Relaxed crystal structures

UB2 (P6/mmm), relaxed in PBE:
{"group": "P6/mmm", "cell": {"a": 3.085, "c": 4.019}, "sites": [["U", "1a", 0, 0, 0], ["B", "2d", "1/3", "2/3", 0.5]]}

YB2 (P6/mmm), relaxed in PBE:
{"group": "P6/mmm", "cell": {"a": 3.294, "c": 3.861}, "sites": [["Y", "1a", 0, 0, 0], ["B", "2d", "1/3", "2/3", 0.5]]}

USi2 (P6/mmm), relaxed in PBE:
{"group": "P6/mmm", "cell": {"a": 4.024, "c": 3.855}, "sites": [["U", "1a", 0, 0, 0], ["Si", "2d", "1/3", "2/3", 0.5]]}

ThB2 (P6/mmm), relaxed in PBE:
{"group": "P6/mmm", "cell": {"a": 3.333, "c": 4.218}, "sites": [["Th", "1a", 0, 0, 0], ["B", "2d", "1/3", "2/3", 0.5]]}

LiC2 (P6/mmm), relaxed in PBE:
{"group": "P6/mmm", "cell": {"a": 2.59, "c": 3.504}, "sites": [["Li", "1a", 0, 0, 0], ["C", "2d", "1/3", "2/3", 0.5]]}

ScB2 (P6/mmm), relaxed in PBE:
{"group": "P6/mmm", "cell": {"a": 3.142, "c": 3.525}, "sites": [["Sc", "1a", 0, 0, 0], ["B", "2d", "1/3", "2/3", 0.5]]}

LaB2 (P6/mmm), relaxed in PBE:
{"group": "P6/mmm", "cell": {"a": 3.319, "c": 4.317}, "sites": [["La", "1a", 0, 0, 0], ["B", "2d", "1/3", "2/3", 0.5]]}

CeB2 (P6/mmm), relaxed in PBE:
{"group": "P6/mmm", "cell": {"a": 3.198, "c": 4.176}, "sites": [["Ce", "1a", 0, 0, 0], ["B", "2d", "1/3", "2/3", 0.5]]}

PuB2 (P6/mmm), relaxed in PBE:
{"group": "P6/mmm", "cell": {"a": 3.13, "c": 4.018}, "sites": [["Pu", "1a", 0, 0, 0], ["B", "2d", "1/3", "2/3", 0.5]]}

PaB2 (P6/mmm), relaxed in PBE:
{"group": "P6/mmm", "cell": {"a": 3.187, "c": 4.081}, "sites": [["Pa", "1a", 0, 0, 0], ["B", "2d", "1/3", "2/3", 0.5]]}

ThNi2 (P6/mmm), relaxed in PBE:
{"group": "P6/mmm", "cell": {"a": 4.111, "c": 3.779}, "sites": [["Th", "1a", 0, 0, 0], ["Ni", "2d", "1/3", "2/3", 0.5]]}

NpB2 (P6/mmm), relaxed in PBE:
{"group": "P6/mmm", "cell": {"a": 3.072, "c": 4.004}, "sites": [["Np", "1a", 0, 0, 0], ["B", "2d", "1/3", "2/3", 0.5]]}

CePa2 (P6/mmm), relaxed in PBE:
{"group": "P6/mmm", "cell": {"a": 5.334, "c": 3.093}, "sites": [["Ce", "1a", 0, 0, 0], ["Pa", "2d", "1/3", "2/3", 0.5]]}
